Relaxed point defects in PN5S3F2 (R3m)

Each is one defect in a periodic cell, named by the atoms that it adds and removes. Nearby atoms may have rearranged, and its site needn't be the most stable one. Unless it was free, the lattice is the bulk crystal's, which may come from another functional.

One interstitial Li atom (F12LiN30P6S18, charge +1), loosely relaxed in r2SCAN+rVV10:
67
Lattice="0 0 -10.0539 9.386 5.419 -3.3513 0 -10.838 -3.3513" pbc="T T T"
F 7.268 -6.619 -15.307
S 5.78 -3.494 -14.136
S 4.22 -6.81 -12.754
S 8.167 -0.199 -12.745
F 9.364 -3.785 -12.499
F 7.984 -6.143 -12.377
N 5.479 -6.055 -12.089
F 0.213 -8.347 -11.822
N 4.657 -2.722 -11.818
N 8.273 -1.553 -11.8
P 6.785 -6.852 -11.719
N 8.212 0.957 -11.461
N 3.33 -7.387 -11.405
S 5.116 -1.366 -11.079
S 3.713 -3.741 -10.978
F 1.401 -0.672 -10.801
N 2.423 -2.953 -10.42
N 3.885 -0.657 -10.354
F 7.183 -6.576 -10.248
N 0.135 -5.44 -10.232
N 4.717 2.688 -10.177
P 2.536 -1.417 -10.08
Li 7.81 -0.841 -9.951
N 6.1 -1.944 -9.73
N 4.617 -4.144 -9.58
S 1.545 -5.726 -9.45
S 5.65 1.663 -9.341
S 5.84 -3.343 -9.092
N 1.543 -7.239 -8.927
N 6.892 2.446 -8.683
F 2.066 -1.148 -8.632
N 9.083 -0.089 -8.461
P 0.188 -7.863 -8.431
N 1.475 -4.734 -8.042
N 4.696 1.165 -8.007
S 4.324 -6.787 -7.737
S 0.204 -4.009 -7.544
S 3.524 2.027 -7.476
S 7.848 -0.185 -7.377
N 5.639 -6.064 -7.157
F 9.008 -3.785 -7.19
F 0.319 -8.412 -6.987
N 4.76 -2.673 -6.799
N 8.011 -1.549 -6.552
P 9.319 -2.418 -6.548
N 3.439 -7.295 -6.353
N 8.11 1.048 -6.247
S 3.798 -3.794 -6.119
S 5.137 -1.382 -5.886
S 3.506 -8.746 -5.809
F 1.327 -0.851 -5.717
N 2.465 -3.096 -5.54
N 3.806 -0.735 -5.267
N 4.735 2.68 -5.156
P 2.508 -1.594 -5.064
N 4.647 -4.329 -4.726
S 1.203 -5.801 -4.498
N 5.978 -2.029 -4.532
S 5.602 1.602 -4.314
F 8.132 4.447 -4.037
N 1.246 -7.275 -3.87
F 2.018 -1.483 -3.597
N 6.832 2.334 -3.577
P 6.864 3.889 -3.361
N 1.351 -4.741 -3.155
N 4.591 1.135 -3.004
S 0.171 -3.983 -2.506

One interstitial Li atom (F12LiN30P6S18, charge -1, atomic moments summing to 1.3 μB), loosely relaxed in r2SCAN+rVV10:
67
Lattice="0 0 -10.0539 9.386 5.419 -3.3513 0 -10.838 -3.3513" pbc="T T T"
S 5.756 -3.367 -13.989
N 4.7 -8.123 -13.548
S 4.235 -6.768 -12.772
S 8.137 -0.136 -12.739
F 9.352 -3.829 -12.544
N 5.529 -6.039 -12.145
F 7.286 4.138 -11.977
F 0.388 -8.568 -11.924
N 8.249 -1.588 -11.914
N 4.657 -2.727 -11.815
P 6.759 -6.903 -11.689
N 3.353 -7.311 -11.42
N 8.123 0.913 -11.45
S 5.133 -1.339 -11.112
S 3.447 -8.755 -10.864
S 3.8 -3.791 -10.912
F 1.312 -0.78 -10.584
N 3.82 -0.604 -10.49
N 2.499 -2.99 -10.33
F 7.139 -6.605 -10.217
N 0.133 -5.351 -10.208
Li 7.785 -0.702 -10.084
P 2.589 -1.458 -10.024
N 6.065 -1.778 -9.777
N 4.733 -4.146 -9.584
S 1.535 -5.664 -9.398
S 6.118 -3.362 -9.369
S 5.569 1.643 -9.35
N 1.517 -7.265 -9.059
F 8.021 4.546 -8.981
N 6.771 2.383 -8.573
N 4.66 -8.079 -8.529
P 0.172 -7.866 -8.525
F 2.271 -1.165 -8.525
N 8.909 -0.21 -8.402
N 4.55 1.146 -8.06
N 1.408 -4.904 -7.915
S 4.225 -6.736 -7.721
S 0.186 -3.894 -7.651
F 8 -6.211 -7.417
F 9.252 -3.897 -7.348
S 7.736 -0.447 -7.284
F 0.328 -8.416 -7.068
N 5.507 -6.092 -6.998
N 4.724 -2.645 -6.688
N 8.029 -1.83 -6.514
N 3.281 -7.319 -6.398
N 7.944 0.741 -6.11
S 3.79 -3.751 -5.968
S 3.48 -8.745 -5.832
S 5.085 -1.341 -5.81
S 9.358 1.268 -5.75
F 1.269 -0.856 -5.654
N 2.494 -3.046 -5.307
N 3.741 -0.626 -5.26
P 2.482 -1.518 -4.964
N 4.704 -4.283 -4.609
S 1.067 -5.772 -4.515
N 5.869 -1.897 -4.407
S 5.571 1.677 -4.382
N 1.274 -7.24 -3.881
N 6.875 2.402 -3.783
F 1.987 -1.299 -3.506
P 6.812 3.92 -3.383
P 0.03 -7.972 -3.254
N 1.184 -4.726 -3.168
N 4.656 1.238 -3.005

One interstitial Li atom (F12LiN30P6S18, charge -3), loosely relaxed in r2SCAN+rVV10:
67
Lattice="0 0 -10.0539 9.386 5.419 -3.3513 0 -10.838 -3.3513" pbc="T T T"
F 7.134 -6.263 -15.551
S 5.824 -3.438 -14.123
N 9.375 0.017 -13.454
S 4.568 -7.001 -12.915
S 7.926 -0.193 -12.678
N 5.811 -6.053 -12.475
F 9.184 -3.912 -12.074
N 8.003 -1.689 -11.986
N 4.57 -2.623 -11.896
F 0.007 -8.566 -11.849
P 7.007 -6.78 -11.756
Li 6.123 1.865 -11.796
P 9.347 -2.417 -11.66
N 3.724 -7.307 -11.499
N 7.868 0.915 -11.483
S 9.368 1.575 -11.08
S 3.793 -3.799 -11.047
S 4.999 -1.305 -11.039
S 3.674 -8.672 -10.734
F 7.475 -6.015 -10.493
F 1.173 -1.047 -10.45
N 3.655 -0.591 -10.49
N 2.649 -3.091 -10.11
N 5.214 2.408 -10.056
N 4.93 -4.385 -9.996
P 2.543 -1.544 -9.918
N 5.764 -1.86 -9.639
S 5.959 -3.39 -9.317
F 8.277 4.335 -9.256
S 1.354 -5.732 -9.246
N 1.329 -7.339 -8.909
S 5.955 1.537 -8.886
N 4.473 -8.042 -8.49
F 2.261 -1.222 -8.421
N 9.309 0.024 -8.21
N 6.907 2.548 -8.021
N 4.75 1.101 -7.817
S 4.075 -6.651 -7.69
N 1.088 -5.053 -7.733
F 7.961 -6.046 -7.638
N 5.471 -5.812 -7.444
S 7.974 -0.371 -7.393
P 6.695 -6.653 -6.961
N 8.044 -1.951 -6.99
F 0.048 -8.125 -6.772
N 4.633 -2.759 -6.764
S 3.248 -8.741 -6.065
N 3.658 -7.142 -6.144
S 5.159 -1.44 -5.99
S 3.686 -3.779 -5.933
N 8.011 0.467 -5.941
F 1.432 -0.683 -5.612
S 9.264 1.231 -5.407
N 3.917 -0.656 -5.33
N 2.479 -2.96 -5.233
P 2.61 -1.426 -4.942
N 4.642 -4.287 -4.605
N 6.041 -2.018 -4.645
S 5.434 1.742 -4.362
S 1.317 -5.576 -4.059
F 0.307 -9.257 -3.972
N 6.713 2.627 -3.699
F 2.185 -1.132 -3.479
N 1.333 -7.021 -3.314
P 0.066 -7.924 -3.215
N 4.659 1.236 -2.998
N 1.235 -4.453 -2.771

One interstitial Li atom (F12LiN30P6S18, charge -2, atomic moments summing to 0.7 μB), loosely relaxed in r2SCAN+rVV10:
67
Lattice="0 0 -10.0539 9.386 5.419 -3.3513 0 -10.838 -3.3513" pbc="T T T"
F 7.282 -6.357 -15.598
S 5.872 -3.406 -14.182
S 4.485 -6.952 -12.848
S 7.987 -0.238 -12.745
N 5.683 -5.974 -12.352
F 9.33 -3.894 -12.176
N 8.03 -1.732 -12.091
F 0.034 -8.557 -11.863
N 4.675 -2.665 -11.832
Li 6.065 1.838 -11.762
P 6.947 -6.681 -11.738
P 9.372 -2.427 -11.675
N 3.612 -7.324 -11.46
N 7.881 0.824 -11.453
S 3.765 -3.757 -11.035
S 5.185 -1.378 -10.985
S 9.271 1.535 -10.964
S 3.659 -8.676 -10.674
F 7.464 -5.902 -10.502
F 1.419 -0.729 -10.456
N 2.509 -3 -10.341
F 9.344 -2.771 -10.154
N 3.939 -0.693 -10.227
N 0.047 -5.375 -10.097
N 5.181 2.485 -10.014
P 2.637 -1.498 -9.899
N 4.725 -4.288 -9.752
N 6.115 -2.002 -9.693
F 8.15 4.48 -9.32
S 1.392 -5.66 -9.206
S 5.935 -3.469 -9.207
S 5.948 1.622 -8.856
N 1.362 -7.228 -8.754
N 4.508 -8.098 -8.464
F 2.272 -1.331 -8.398
N 9.297 -0.019 -8.279
N 6.927 2.636 -8.026
N 1.195 -4.794 -7.792
N 4.79 1.161 -7.757
S 4.17 -6.696 -7.654
N 5.6 -5.893 -7.474
S 7.972 -0.338 -7.411
P 6.794 -6.779 -6.98
N 8.002 -1.875 -6.895
N 4.682 -2.729 -6.818
N 3.788 -7.179 -6.098
S 3.283 -8.755 -6.017
S 3.786 -3.815 -6.009
S 5.122 -1.388 -6.013
N 8.085 0.596 -6.007
F 1.319 -0.899 -5.542
N 3.812 -0.653 -5.438
N 2.586 -3.066 -5.231
P 2.6 -1.524 -4.952
N 4.797 -4.345 -4.729
N 5.944 -1.939 -4.621
F 8.079 4.556 -4.358
S 5.434 1.648 -4.341
S 1.333 -5.682 -4.19
F 0.087 -9.278 -4.002
N 6.721 2.498 -3.645
N 1.331 -7.125 -3.461
F 2.254 -1.26 -3.464
P 0.016 -7.936 -3.236
N 4.632 1.139 -2.992
N 1.335 -4.564 -2.879
S 0.013 -4.14 -2.194

One interstitial Li atom (F12LiN30P6S18, atomic moments summing to 0.7 μB), loosely relaxed in r2SCAN+rVV10:
67
Lattice="0 0 -10.0539 9.386 5.419 -3.3513 0 -10.838 -3.3513" pbc="T T T"
F 7.081 -6.349 -15.355
S 5.81 -3.437 -14.168
S 4.413 -6.975 -12.823
S 7.993 -0.281 -12.78
F 9.264 -3.853 -12.456
N 5.613 -6.15 -12.135
N 7.986 -1.71 -12.062
F 0.217 -8.385 -11.936
N 4.684 -2.665 -11.821
P 9.321 -2.484 -11.755
Li 6.045 1.787 -11.715
N 3.422 -7.433 -11.495
N 7.97 0.844 -11.421
S 3.777 -3.776 -11.056
S 5.141 -1.37 -10.959
S 9.306 1.327 -10.78
S 3.579 -8.77 -10.734
F 1.371 -0.819 -10.627
N 2.482 -3.066 -10.402
F 9.293 -3.003 -10.299
N 3.87 -0.722 -10.219
F 7.181 -6.459 -10.131
N 0.019 -5.42 -10.148
N 4.985 2.448 -10.066
P 2.559 -1.553 -9.975
N 4.703 -4.275 -9.714
N 6.086 -2 -9.671
S 1.372 -5.731 -9.297
S 5.876 -3.441 -9.143
S 5.808 1.502 -9.016
F 8.13 4.561 -8.881
N 1.32 -7.236 -8.74
N 4.614 -8.043 -8.51
F 2.1 -1.381 -8.504
N 9.342 0.003 -8.453
N 6.996 2.375 -8.37
P 6.878 3.938 -8.232
N 1.238 -4.728 -7.915
N 4.76 1.135 -7.762
S 4.135 -6.684 -7.706
S 8.025 -0.298 -7.551
F 7.997 -6.151 -7.418
N 5.496 -5.885 -7.29
N 8.103 -1.782 -6.943
P 6.713 -6.724 -6.777
N 4.709 -2.718 -6.825
N 3.439 -7.2 -6.281
N 8.151 0.739 -6.196
S 3.729 -3.757 -6.051
S 3.259 -8.776 -6.007
S 5.187 -1.399 -6.01
F 1.42 -0.684 -5.68
N 2.465 -2.969 -5.435
N 3.915 -0.665 -5.362
P 2.595 -1.451 -5.041
N 4.628 -4.265 -4.672
N 6.051 -2.009 -4.655
S 1.403 -5.674 -4.403
S 5.483 1.717 -4.327
F 0.096 -9.264 -4.024
N 1.437 -7.14 -3.751
F 2.17 -1.242 -3.566
N 6.682 2.546 -3.492
P 0.115 -7.881 -3.346
N 1.421 -4.613 -3.038
N 4.583 1.187 -3.026
S 0.118 -4.075 -2.406
